Relaxed structures: Zr2Fe2GeSb

In Zr2Fe2GeSb, the spins of the Fe atoms were started parallel, alternating in sign from one plane of Fe to the next, or absent. The atoms, the lattice and the sizes of the moments relaxed in each state.

Zr2Fe2GeSb (I-42d), spins ferromagnetic, relaxed in r2SCAN (VASP):
{"group": "I-42d", "cell": {"a": 6.105, "c": 12.165}, "sites": [["Fe", "8d", 0.2437, 0.75, 0.125], ["Ge", "4a", 0, 0, 0], ["Sb", "4b", 0, 0, 0.5], ["Zr", "8c", 0, 0, 0.2458]]}

Zr2Fe2GeSb (I-42d), spins ferromagnetic, relaxed in PBEsol (VASP):
{"group": "I-42d", "cell": {"a": 6.002, "c": 11.94}, "sites": [["Fe", "8d", 0.2437, 0.75, 0.125], ["Ge", "4a", 0, 0, 0], ["Sb", "4b", 0, 0, 0.5], ["Zr", "8c", 0, 0, 0.2448]]}

Zr2Fe2GeSb (started in I-42d), spins alternating (001) planes, relaxed in r2SCAN (VASP):
{"group": "I2_12_12_1", "cell": {"a": 6.109, "b": 6.109, "c": 12.158}, "sites": [["Fe", "4a", 0.2432, 0, 0.25], ["Fe", "4b", 0.25, 0.4932, 0.5], ["Ge", "4c", 0, 0.25, 0.375], ["Sb", "4c", 0, 0.25, 0.875], ["Zr", "4c", 0, 0.25, 0.1288], ["Zr", "4c", 0, 0.25, 0.6212]]}

Zr2Fe2GeSb (I-42d), spins alternating (001) planes, relaxed in PBEsol (VASP):
{"group": "I-42d", "cell": {"a": 5.997, "c": 11.905}, "sites": [["Fe", "8d", 0.2428, 0.25, 0.625], ["Ge", "4b", 0, 0, 0.5], ["Sb", "4a", 0, 0, 0], ["Zr", "8c", 0, 0, 0.254]]}

Zr2Fe2GeSb (I-42d), no spin, relaxed in r2SCAN (VASP):
{"group": "I-42d", "cell": {"a": 6.018, "c": 11.957}, "sites": [["Fe", "8d", 0.244, 0.75, 0.125], ["Ge", "4a", 0, 0, 0], ["Sb", "4b", 0, 0, 0.5], ["Zr", "8c", 0, 0, 0.245]]}

Zr2Fe2GeSb (I-42d), no spin, relaxed in PBEsol (VASP):
{"group": "I-42d", "cell": {"a": 5.974, "c": 11.868}, "sites": [["Fe", "8d", 0.2445, 0.75, 0.125], ["Ge", "4a", 0, 0, 0], ["Sb", "4b", 0, 0, 0.5], ["Zr", "8c", 0, 0, 0.2447]]}
